Relaxed structures from a DFT study of In on P's site at the P core of the perfect 60° dislocation in InP (F-43m)

They can include metastable forms and reference structures, such as a clean host or a free molecule. Learned potentials proposed many of the starting structures, and made any amorphous part.

The defect in the perfect supercell (In289P287, charge +1, net moment 3 μB), relaxed in r2SCAN:
576
Lattice="21.7031 -20.4618 0 21.7031 20.4618 0 0 0 16.707" pbc="T T T"
P 21.704 -17.901 0.004
In 24.117 -17.05 0.004
P 16.877 -14.488 0.004
P 24.111 -14.494 0.003
In 19.29 -13.638 0.004
In 26.522 -13.645 0.004
P 12.054 -11.082 0.003
P 19.288 -11.082 0.003
P 26.518 -11.087 0.004
In 14.465 -10.23 0.003
In 21.698 -10.231 0.003
In 28.927 -10.238 0.007
P 14.465 -7.673 0.003
P 21.697 -7.675 0.003
P 28.926 -7.678 0.004
In 9.644 -6.821 0.003
In 16.876 -6.822 0.003
In 24.106 -6.822 0.003
In 31.336 -6.836 0.019
P 9.644 -4.264 0.003
P 16.875 -4.265 0.003
P 24.103 -4.265 0.002
P 31.283 -4.271 0.024
P 38.634 -4.272 0.042
In 4.828 -3.41 0.003
In 12.055 -3.412 0.003
In 19.285 -3.413 0.002
In 26.508 -3.408 0.002
P 4.823 -0.853 0.003
P 12.055 -0.855 0.003
P 19.287 -0.856 0.002
P 26.517 -0.852 0.003
P 33.743 -0.792 0.024
P 41.002 -0.848 0.006
In 0.012 0.006 0.005
In 7.235 -0.003 0.003
In 14.466 -0.005 0.003
In 21.696 -0.001 0.002
In 28.922 0.008 0.007
In 36.179 0.013 0.019
P 7.231 2.555 0.003
P 14.466 2.553 0.003
P 21.699 2.556 0.003
P 28.931 2.562 0.003
P 36.17 2.566 0.004
In 9.643 3.402 0.004
In 16.878 3.401 0.003
In 24.109 3.41 0.003
In 31.338 3.422 0.002
In 38.584 3.42 0.007
P 9.641 5.961 0.004
P 16.88 5.959 0.004
P 24.111 5.967 0.003
P 31.344 5.975 0.002
In 12.053 6.803 0.005
In 19.291 6.813 0.003
In 26.521 6.822 0.002
In 33.757 6.825 0.003
P 12.053 9.365 0.005
P 19.293 9.373 0.004
P 26.524 9.379 0.003
In 14.478 10.172 0.022
In 21.705 10.227 0.003
In 28.934 10.234 0.003
P 14.491 12.74 0.042
P 21.706 12.786 0.004
P 28.935 12.79 0.003
In 16.898 13.625 0
In 24.119 13.64 0.004
P 24.12 16.198 0.004
In 19.347 17.058 0.022
In 33.623 -3.316 0.219
In 20.499 -17.049 2.092
P 20.494 -14.493 2.092
P 27.728 -14.496 2.092
In 15.672 -13.636 2.093
In 22.906 -13.642 2.092
P 15.671 -11.081 2.092
P 22.902 -11.085 2.092
P 30.137 -11.088 2.092
In 10.848 -10.229 2.091
In 18.082 -10.23 2.092
In 25.312 -10.235 2.092
P 10.849 -7.673 2.091
P 18.081 -7.674 2.091
P 25.31 -7.677 2.092
P 32.546 -7.683 2.098
In 13.26 -6.821 2.091
In 20.491 -6.822 2.091
In 27.718 -6.827 2.094
In 34.951 -6.837 2.102
P 6.03 -4.263 2.091
P 13.26 -4.264 2.091
P 20.49 -4.266 2.09
P 27.696 -4.269 2.099
P 34.974 -4.272 2.142
In 8.441 -3.411 2.091
In 15.67 -3.413 2.09
In 22.898 -3.411 2.09
In 30.09 -3.403 2.124
In 37.385 -3.395 2.103
P 1.21 -0.852 2.094
P 8.439 -0.854 2.091
P 15.671 -0.856 2.091
P 22.902 -0.854 2.091
P 30.131 -0.847 2.095
P 37.381 -0.845 2.099
In 3.622 0.001 2.092
In 10.85 -0.004 2.091
In 18.082 -0.005 2.09
In 25.309 0.002 2.092
In 32.526 0.043 2.124
In 39.798 0.007 2.095
P 3.617 2.558 2.092
P 10.849 2.553 2.092
P 18.084 2.553 2.091
P 25.315 2.558 2.091
P 32.545 2.589 2.099
P 39.788 2.561 2.092
In 6.029 3.408 2.092
In 13.261 3.401 2.092
In 20.493 3.407 2.091
In 27.723 3.415 2.092
In 34.965 3.421 2.094
P 13.261 5.96 2.093
P 20.496 5.965 2.091
P 27.727 5.97 2.091
P 34.963 5.974 2.092
In 8.436 6.814 2.092
In 15.677 6.796 2.097
In 22.906 6.819 2.091
In 30.137 6.827 2.09
P 15.685 9.354 2.11
P 22.908 9.377 2.091
P 30.14 9.382 2.09
In 10.845 10.216 2.094
In 18.092 10.222 2.094
In 25.319 10.23 2.091
P 18.09 12.783 2.095
P 25.32 12.788 2.092
In 20.505 13.635 2.094
In 27.732 13.642 2.091
P 20.521 16.193 2.11
In 22.93 17.054 2.098
P 21.702 -17.904 4.18
In 24.114 -17.052 4.18
P 16.877 -14.493 4.18
P 24.111 -14.495 4.18
In 19.289 -13.641 4.18
In 26.522 -13.644 4.18
P 12.054 -11.08 4.18
P 19.287 -11.085 4.18
P 26.521 -11.086 4.18
In 14.465 -10.229 4.18
In 21.697 -10.233 4.18
In 28.931 -10.236 4.181
P 14.465 -7.673 4.179
P 21.696 -7.676 4.18
P 28.929 -7.676 4.18
In 9.645 -6.82 4.179
In 16.875 -6.822 4.179
In 24.104 -6.824 4.18
In 31.337 -6.824 4.186
P 9.646 -4.264 4.179
P 16.874 -4.265 4.179
P 24.096 -4.266 4.182
P 31.338 -4.264 4.183
P 38.588 -4.266 4.181
In 4.831 -3.409 4.182
In 12.056 -3.412 4.179
In 19.284 -3.414 4.178
In 26.5 -3.408 4.188
In 33.743 -3.402 4.215
P 4.824 -0.853 4.18
P 12.055 -0.855 4.18
P 19.287 -0.857 4.178
P 26.515 -0.852 4.181
P 40.997 -0.852 4.181
P 33.754 -0.846 4.183
In 0.004 0.002 4.181
In 7.236 -0.001 4.18
In 14.466 -0.005 4.179
In 21.695 -0.001 4.179
In 28.921 0.008 4.185
In 36.167 0.008 4.186
P 7.233 2.557 4.18
P 14.467 2.553 4.18
P 21.699 2.556 4.179
P 28.929 2.563 4.181
P 36.168 2.562 4.181
In 9.644 3.406 4.18
In 16.879 3.399 4.181
In 24.108 3.411 4.178
In 31.334 3.429 4.189
In 38.582 3.414 4.181
P 9.643 5.965 4.18
P 16.883 5.956 4.185
P 24.112 5.967 4.178
P 31.342 5.981 4.182
In 12.055 6.812 4.181
In 19.292 6.814 4.18
In 26.521 6.823 4.179
In 33.756 6.826 4.18
P 12.055 9.372 4.181
P 19.294 9.373 4.182
P 26.524 9.379 4.179
In 14.466 10.22 4.183
In 21.706 10.226 4.181
In 28.934 10.235 4.178
P 14.47 12.781 4.181
P 21.706 12.784 4.182
P 28.936 12.791 4.179
In 16.882 13.637 4.181
In 24.118 13.639 4.18
P 24.124 16.197 4.185
In 19.298 17.054 4.183
In 20.497 -17.05 6.268
P 20.494 -14.494 6.268
P 27.729 -14.496 6.268
In 15.671 -13.639 6.268
In 22.906 -13.642 6.268
P 15.67 -11.083 6.268
P 22.904 -11.085 6.268
P 30.139 -11.087 6.268
In 10.848 -10.228 6.268
In 18.081 -10.232 6.268
In 25.314 -10.234 6.268
P 10.849 -7.672 6.268
P 18.08 -7.675 6.268
P 25.312 -7.676 6.268
P 32.551 -7.677 6.268
In 13.26 -6.821 6.268
In 20.49 -6.823 6.268
In 27.72 -6.823 6.268
In 34.962 -6.832 6.268
P 6.034 -4.264 6.268
P 13.26 -4.264 6.268
P 20.484 -4.267 6.268
P 27.718 -4.264 6.268
P 34.975 -4.273 6.268
In 8.444 -3.411 6.268
In 15.671 -3.413 6.268
In 22.89 -3.411 6.268
In 30.124 -3.407 6.267
In 37.384 -3.407 6.268
P 1.207 -0.853 6.268
P 8.44 -0.853 6.268
P 15.671 -0.856 6.268
P 22.9 -0.854 6.268
P 37.377 -0.852 6.268
P 30.134 -0.85 6.268
In 3.62 0 6.268
In 10.851 -0.003 6.268
In 18.083 -0.008 6.268
In 25.307 0.004 6.268
In 32.541 0.012 6.268
In 39.79 0.004 6.268
P 18.086 2.549 6.268
P 3.616 2.557 6.268
P 10.85 2.555 6.268
P 25.312 2.56 6.268
P 32.548 2.566 6.268
P 39.787 2.559 6.268
In 6.027 3.408 6.268
In 13.262 3.404 6.268
In 20.495 3.406 6.268
In 27.72 3.416 6.268
In 34.961 3.418 6.268
P 13.262 5.963 6.268
P 20.497 5.964 6.268
P 27.726 5.972 6.268
P 34.962 5.972 6.268
In 8.437 6.816 6.268
In 15.673 6.812 6.268
In 22.908 6.817 6.268
In 30.134 6.833 6.268
P 15.676 9.372 6.268
P 22.911 9.375 6.268
P 30.138 9.387 6.268
In 10.845 10.224 6.268
In 18.087 10.226 6.268
In 25.321 10.23 6.268
P 18.087 12.785 6.268
P 25.322 12.787 6.268
In 20.5 13.639 6.268
In 27.733 13.641 6.268
P 20.501 16.196 6.268
In 22.914 17.052 6.268
In 31.337 -6.824 8.35
In 26.5 -3.408 8.347
In 33.743 -3.402 8.321
In 36.167 0.008 8.35
In 31.334 3.429 8.347
P 21.702 -17.904 8.356
In 24.114 -17.052 8.356
P 16.877 -14.493 8.356
P 24.111 -14.495 8.356
In 19.289 -13.641 8.355
In 26.522 -13.644 8.355
P 12.054 -11.08 8.356
P 19.287 -11.085 8.356
P 26.521 -11.086 8.356
In 14.465 -10.229 8.356
In 21.697 -10.233 8.355
In 28.931 -10.236 8.355
P 14.465 -7.673 8.356
P 21.695 -7.676 8.356
P 28.929 -7.676 8.355
In 9.645 -6.82 8.356
In 16.875 -6.822 8.356
In 24.104 -6.824 8.355
P 9.646 -4.264 8.357
P 16.874 -4.265 8.357
P 24.096 -4.266 8.353
P 31.338 -4.264 8.352
P 38.588 -4.266 8.354
In 4.831 -3.41 8.354
In 12.056 -3.412 8.356
In 19.284 -3.414 8.357
P 4.824 -0.853 8.355
P 12.055 -0.855 8.356
P 19.287 -0.857 8.357
P 26.515 -0.852 8.354
P 40.996 -0.852 8.354
P 33.754 -0.846 8.352
In 0.004 0.002 8.355
In 7.236 -0.001 8.356
In 14.466 -0.005 8.356
In 21.696 -0.002 8.356
In 28.921 0.008 8.351
P 7.233 2.556 8.356
P 14.467 2.553 8.355
P 21.699 2.556 8.357
P 28.929 2.563 8.354
P 36.168 2.562 8.355
In 9.644 3.406 8.356
In 16.879 3.399 8.354
In 24.108 3.411 8.357
In 38.582 3.414 8.355
P 9.643 5.965 8.356
P 16.883 5.956 8.35
P 24.112 5.967 8.357
P 31.342 5.981 8.354
In 12.055 6.812 8.355
In 19.292 6.814 8.355
In 26.521 6.823 8.357
In 33.756 6.826 8.355
P 12.055 9.372 8.354
P 19.294 9.373 8.354
P 26.524 9.379 8.357
In 14.466 10.22 8.352
In 21.706 10.226 8.355
In 28.934 10.235 8.358
P 14.47 12.781 8.354
P 21.706 12.784 8.354
P 28.936 12.791 8.357
In 16.882 13.637 8.355
In 24.118 13.639 8.355
P 24.124 16.197 8.351
In 19.298 17.053 8.352
In 20.498 -17.049 10.444
P 20.494 -14.493 10.444
P 27.728 -14.496 10.444
In 15.672 -13.636 10.443
In 22.906 -13.642 10.444
P 15.671 -11.081 10.444
P 22.902 -11.086 10.444
P 30.137 -11.088 10.443
In 10.848 -10.229 10.445
In 18.082 -10.23 10.444
In 25.312 -10.235 10.443
P 10.849 -7.673 10.445
P 18.081 -7.674 10.445
P 25.31 -7.677 10.444
P 32.546 -7.683 10.437
In 13.26 -6.821 10.445
In 20.491 -6.822 10.444
In 27.718 -6.827 10.441
In 34.951 -6.837 10.433
P 6.03 -4.263 10.444
P 13.26 -4.264 10.445
P 20.49 -4.266 10.445
P 27.696 -4.269 10.437
P 34.974 -4.272 10.394
In 8.441 -3.411 10.445
In 15.67 -3.413 10.445
In 22.898 -3.411 10.445
In 30.09 -3.402 10.411
In 37.385 -3.395 10.433
P 1.21 -0.852 10.442
P 8.439 -0.854 10.444
P 15.671 -0.856 10.445
P 22.902 -0.854 10.445
P 30.13 -0.847 10.44
P 37.381 -0.845 10.437
In 3.622 0.001 10.444
In 10.85 -0.004 10.444
In 18.082 -0.005 10.445
In 25.309 0.002 10.444
In 32.526 0.043 10.412
In 39.798 0.007 10.441
P 3.617 2.558 10.444
P 10.849 2.553 10.444
P 18.084 2.553 10.444
P 25.315 2.558 10.445
P 32.545 2.589 10.437
P 39.788 2.561 10.444
In 6.028 3.408 10.444
In 13.26 3.401 10.444
In 20.493 3.407 10.444
In 27.723 3.415 10.444
In 34.965 3.421 10.441
P 13.261 5.96 10.442
P 20.496 5.965 10.444
P 27.727 5.97 10.445
P 34.963 5.974 10.444
In 8.436 6.814 10.443
In 15.677 6.796 10.438
In 22.906 6.819 10.445
In 30.137 6.827 10.445
P 15.685 9.354 10.426
P 22.908 9.377 10.444
P 30.14 9.382 10.445
In 10.845 10.216 10.441
In 18.092 10.222 10.442
In 25.319 10.23 10.445
P 18.09 12.783 10.44
P 25.32 12.788 10.444
In 20.505 13.635 10.442
In 27.732 13.642 10.445
P 20.521 16.193 10.426
In 22.93 17.054 10.438
In 33.623 -3.316 12.316
P 21.704 -17.901 12.532
In 24.117 -17.051 12.532
P 16.877 -14.488 12.532
P 24.111 -14.494 12.532
In 19.29 -13.638 12.532
In 26.522 -13.645 12.531
P 12.054 -11.082 12.533
P 19.287 -11.082 12.533
P 26.517 -11.087 12.532
In 14.465 -10.23 12.533
In 21.698 -10.232 12.532
In 28.927 -10.238 12.529
P 14.465 -7.673 12.533
P 21.697 -7.675 12.533
P 28.926 -7.678 12.532
In 9.644 -6.821 12.533
In 16.876 -6.822 12.533
In 24.106 -6.822 12.533
In 31.336 -6.836 12.516
P 9.644 -4.264 12.533
P 16.875 -4.265 12.533
P 24.103 -4.265 12.533
P 31.283 -4.271 12.511
P 38.633 -4.272 12.494
In 4.828 -3.41 12.533
In 12.055 -3.412 12.533
In 19.285 -3.413 12.533
In 26.508 -3.408 12.534
P 4.823 -0.853 12.533
P 12.055 -0.855 12.533
P 19.287 -0.856 12.533
P 26.516 -0.852 12.532
P 33.743 -0.792 12.512
P 41.002 -0.848 12.53
In 0.012 0.006 12.531
In 7.235 -0.003 12.533
In 14.466 -0.005 12.533
In 21.696 -0.001 12.533
In 28.922 0.008 12.528
In 36.179 0.013 12.517
P 7.231 2.555 12.532
P 14.466 2.553 12.533
P 21.699 2.556 12.533
P 28.931 2.562 12.532
P 36.17 2.566 12.532
In 9.643 3.402 12.532
In 16.878 3.401 12.533
In 24.109 3.41 12.533
In 31.338 3.422 12.534
In 38.584 3.42 12.529
P 9.641 5.961 12.532
P 16.88 5.959 12.532
P 24.111 5.967 12.533
P 31.344 5.975 12.534
In 12.053 6.803 12.531
In 19.291 6.813 12.532
In 26.521 6.822 12.533
In 33.757 6.825 12.533
P 12.053 9.365 12.53
P 19.293 9.373 12.532
P 26.524 9.379 12.533
In 14.478 10.172 12.514
In 21.705 10.227 12.533
In 28.934 10.234 12.533
P 14.491 12.74 12.493
P 21.706 12.786 12.532
P 28.935 12.79 12.533
In 16.898 13.625 12.536
In 24.119 13.64 12.532
P 24.12 16.198 12.532
In 19.347 17.058 12.514
In 20.511 -17.037 14.621
P 20.498 -14.484 14.621
P 27.721 -14.503 14.621
In 15.672 -13.638 14.621
In 22.911 -13.637 14.621
P 15.671 -11.082 14.621
P 22.905 -11.081 14.621
P 30.116 -11.106 14.621
In 10.848 -10.229 14.621
In 18.082 -10.231 14.621
In 25.315 -10.232 14.621
P 10.849 -7.673 14.621
P 18.081 -7.674 14.621
P 25.314 -7.674 14.621
P 32.505 -7.721 14.621
In 34.963 -7.1 14.621
In 13.26 -6.821 14.621
In 20.491 -6.822 14.621
In 27.722 -6.823 14.621
P 6.03 -4.263 14.621
P 13.26 -4.264 14.621
P 20.489 -4.266 14.621
P 27.717 -4.265 14.621
In 34.968 -4.267 14.621
In 8.441 -3.411 14.621
In 15.67 -3.413 14.621
In 22.897 -3.411 14.621
In 30.117 -3.394 14.621
In 37.638 -3.318 14.622
P 1.207 -0.853 14.621
P 8.439 -0.854 14.621
P 15.671 -0.856 14.621
P 22.903 -0.854 14.621
P 30.127 -0.845 14.621
P 37.403 -0.794 14.621
In 3.62 -0.001 14.621
In 10.85 -0.004 14.621
In 18.082 -0.005 14.621
In 25.311 0.002 14.621
In 32.528 0.015 14.621
In 39.831 0.041 14.621
P 3.613 2.555 14.621
P 10.849 2.554 14.621
P 18.084 2.552 14.621
P 25.315 2.558 14.621
P 32.549 2.568 14.621
P 39.798 2.587 14.621
In 6.025 3.402 14.621
In 13.261 3.401 14.621
In 20.494 3.407 14.621
In 27.723 3.414 14.621
In 34.962 3.417 14.621
P 13.261 5.961 14.621
P 20.495 5.965 14.621
P 27.728 5.97 14.621
P 34.963 5.971 14.621
In 8.429 6.798 14.621
In 15.675 6.802 14.621
In 22.906 6.818 14.621
In 30.137 6.827 14.621
P 15.676 9.364 14.621
P 22.908 9.376 14.621
P 30.139 9.382 14.621
In 10.825 10.173 14.621
In 18.09 10.216 14.621
In 25.319 10.231 14.621
P 18.096 12.778 14.621
P 25.32 12.788 14.621
In 20.509 13.638 14.621
In 27.732 13.642 14.621
P 20.508 16.197 14.621
In 22.923 17.052 14.621
